Relaxed structures from a DFT study of atomic P adsorbed on Si-terminated C54-TiSi2(111)

They can include metastable forms and reference structures, such as a clean host or a free molecule. Learned potentials proposed many of the starting structures, and made any amorphous part.

A slab (PSi48Ti24), relaxed in rev-vdW-DF2 with the first 30 atoms held:
73
Lattice="11.8869 0 0 -3.2621 11.4608 0 0 0 22.5" pbc="T T F"
Si 0.07 2.651 6
Si 6.014 2.651 6
Si 2.945 6.471 6
Si 8.889 6.471 6
Si -0.123 10.292 6
Si 5.82 10.292 6
Si 3.042 1.896 6.934
Si 8.986 1.896 6.934
Si -0.026 5.716 6.934
Si 5.917 5.716 6.934
Si 2.849 9.536 6.934
Si 8.792 9.536 6.934
Ti 5.072 0.384 7.256
Ti 11.016 0.384 7.256
Ti 2.004 4.204 7.256
Ti 7.947 4.204 7.256
Ti -1.065 8.024 7.256
Ti 4.879 8.024 7.256
Ti -0.968 3.448 8.19
Ti 4.975 3.448 8.19
Ti 1.907 7.269 8.19
Ti 7.85 7.269 8.19
Ti -1.162 11.089 8.19
Ti 4.782 11.089 8.19
Si 1.062 1.936 8.512
Si 7.005 1.936 8.512
Si 3.937 5.757 8.512
Si 9.88 5.757 8.512
Si 0.868 9.577 8.512
Si 6.812 9.577 8.512
Si 4.007 1.21 9.464
Si 9.938 1.221 9.459
Si 0.928 5.032 9.455
Si 6.869 5.025 9.455
Si 3.814 8.847 9.454
Si -2.142 8.855 9.456
Si 2.933 3.446 9.749
Si 8.862 3.454 9.719
Si -0.151 7.275 9.723
Si 5.783 7.255 9.723
Si 2.734 11.085 9.732
Si 8.667 11.114 9.745
Si 5.893 2.694 10.533
Si 2.826 6.511 10.54
Si 8.758 6.522 10.532
Si 5.689 10.345 10.534
Si -0.036 2.729 10.618
Si -0.218 10.347 10.553
Ti 7.938 1.19 11.133
Ti -1.097 5.036 11.084
Ti 4.869 4.995 11.132
Ti 1.813 8.811 11.109
Ti 7.707 8.805 11.089
Ti 2.01 1.169 11.218
Ti 10.876 0.45 11.948
Ti 4.944 0.454 11.887
Ti 1.862 4.282 11.886
Ti 7.833 4.256 11.892
Ti -1.177 8.083 11.903
Ti 4.742 8.075 11.892
Si 9.844 2.765 12.231
Si 0.752 6.558 12.246
Si 6.705 6.556 12.249
Si -2.355 10.286 12.177
Si 3.793 2.749 12.316
Si 3.607 10.376 12.269
Si 6.137 2.625 12.885
Si 3.086 6.427 12.901
Si 9.048 6.424 12.889
Si 0.038 10.248 12.921
Si 5.948 10.225 12.892
Si 0.295 2.614 13.055
P 0.946 0.535 13.662

A slab (PSi48Ti24), relaxed in rev-vdW-DF2 with the first 30 atoms held:
73
Lattice="11.8869 0 0 -3.2621 11.4608 0 0 0 22.5" pbc="T T F"
Si 0.07 2.651 6
Si 6.014 2.651 6
Si 2.945 6.471 6
Si 8.889 6.471 6
Si -0.123 10.292 6
Si 5.82 10.292 6
Si 3.042 1.896 6.934
Si 8.986 1.896 6.934
Si -0.026 5.716 6.934
Si 5.917 5.716 6.934
Si 2.849 9.536 6.934
Si 8.792 9.536 6.934
Ti 5.072 0.384 7.256
Ti 11.016 0.384 7.256
Ti 2.004 4.204 7.256
Ti 7.947 4.204 7.256
Ti -1.065 8.024 7.256
Ti 4.879 8.024 7.256
Ti -0.968 3.448 8.19
Ti 4.975 3.448 8.19
Ti 1.907 7.269 8.19
Ti 7.85 7.269 8.19
Ti -1.162 11.089 8.19
Ti 4.782 11.089 8.19
Si 1.062 1.936 8.512
Si 7.005 1.936 8.512
Si 3.937 5.757 8.512
Si 9.88 5.757 8.512
Si 0.868 9.577 8.512
Si 6.812 9.577 8.512
Si 9.936 1.213 9.441
Si 6.866 5.041 9.448
Si 4.006 1.204 9.45
Si 0.921 5.018 9.46
Si 3.804 8.844 9.454
Si -2.14 8.853 9.459
Si 2.913 3.439 9.72
Si 8.851 3.46 9.712
Si -0.147 7.27 9.73
Si 5.801 7.279 9.733
Si 2.731 11.09 9.726
Si 8.667 11.099 9.732
Si 5.891 2.71 10.541
Si 2.826 6.522 10.537
Si 8.765 6.527 10.538
Si -0.225 10.342 10.543
Si 5.704 10.348 10.526
Si -0.091 2.683 10.646
Ti 2.013 1.178 11.099
Ti 7.922 1.181 11.079
Ti -1.084 5.016 11.117
Ti 4.866 5.004 11.115
Ti 1.808 8.821 11.127
Ti 7.749 8.83 11.145
Ti 4.94 0.444 11.889
Ti 10.891 0.444 11.935
Ti 1.898 4.267 11.884
Ti 7.805 4.265 11.88
Ti -1.195 8.08 11.903
Ti 4.729 8.079 11.897
Si 3.844 2.739 12.25
Si -2.284 10.388 12.226
Si 9.745 2.752 12.345
Si 0.753 6.552 12.253
Si 6.688 6.563 12.255
Si 3.633 10.396 12.261
Si 6.196 2.569 12.894
Si 3.088 6.417 12.9
Si 9.023 6.426 12.894
Si 0.036 10.227 12.907
Si 5.958 10.218 12.868
Si 0.501 2.578 13.043
P 10.699 1.662 14.125

A slab (PSi48Ti24), relaxed in rev-vdW-DF2 with the first 30 atoms held:
73
Lattice="11.8869 0 0 -3.2621 11.4608 0 0 0 22.5" pbc="T T F"
Si 0.07 2.651 6
Si 6.014 2.651 6
Si 2.945 6.471 6
Si 8.889 6.471 6
Si -0.123 10.292 6
Si 5.82 10.292 6
Si 3.042 1.896 6.934
Si 8.986 1.896 6.934
Si -0.026 5.716 6.934
Si 5.917 5.716 6.934
Si 2.849 9.536 6.934
Si 8.792 9.536 6.934
Ti 5.072 0.384 7.256
Ti 11.016 0.384 7.256
Ti 2.004 4.204 7.256
Ti 7.947 4.204 7.256
Ti -1.065 8.024 7.256
Ti 4.879 8.024 7.256
Ti -0.968 3.448 8.19
Ti 4.975 3.448 8.19
Ti 1.907 7.269 8.19
Ti 7.85 7.269 8.19
Ti -1.162 11.089 8.19
Ti 4.782 11.089 8.19
Si 1.062 1.936 8.512
Si 7.005 1.936 8.512
Si 3.937 5.757 8.512
Si 9.88 5.757 8.512
Si 0.868 9.577 8.512
Si 6.812 9.577 8.512
Si 6.863 5.023 9.448
Si 3.806 8.864 9.448
Si 3.993 1.209 9.455
Si 9.939 1.211 9.452
Si 0.933 5.035 9.472
Si -2.15 8.871 9.456
Si 2.925 3.45 9.737
Si 8.862 3.456 9.73
Si -0.179 7.265 9.711
Si 5.792 7.288 9.716
Si 2.732 11.115 9.726
Si 8.667 11.11 9.741
Si -0.054 2.705 10.545
Si 5.888 2.692 10.543
Si 2.899 6.569 10.52
Si 5.702 10.35 10.544
Si -0.245 10.35 10.528
Si 8.769 6.519 10.565
Ti 1.987 1.186 11.136
Ti 7.941 1.194 11.121
Ti 4.854 4.987 11.114
Ti 7.744 8.825 11.143
Ti 1.805 8.852 11.114
Ti -1.077 5.008 11.199
Ti 4.937 0.45 11.89
Ti 10.862 0.453 11.903
Ti 1.896 4.263 11.904
Ti 7.77 4.259 11.887
Ti -1.192 8.102 11.909
Ti 4.731 8.107 11.885
Si 0.844 6.61 12.131
Si 6.657 6.569 12.189
Si 3.818 2.73 12.27
Si 9.752 2.753 12.259
Si -2.341 10.393 12.278
Si 3.622 10.405 12.264
Si 0.203 2.619 12.899
Si 6.156 2.587 12.91
Si 3.144 6.385 12.9
Si 8.967 6.362 12.923
Si -0.008 10.283 12.888
Si 5.953 10.251 12.905
P -0.801 6.19 13.641
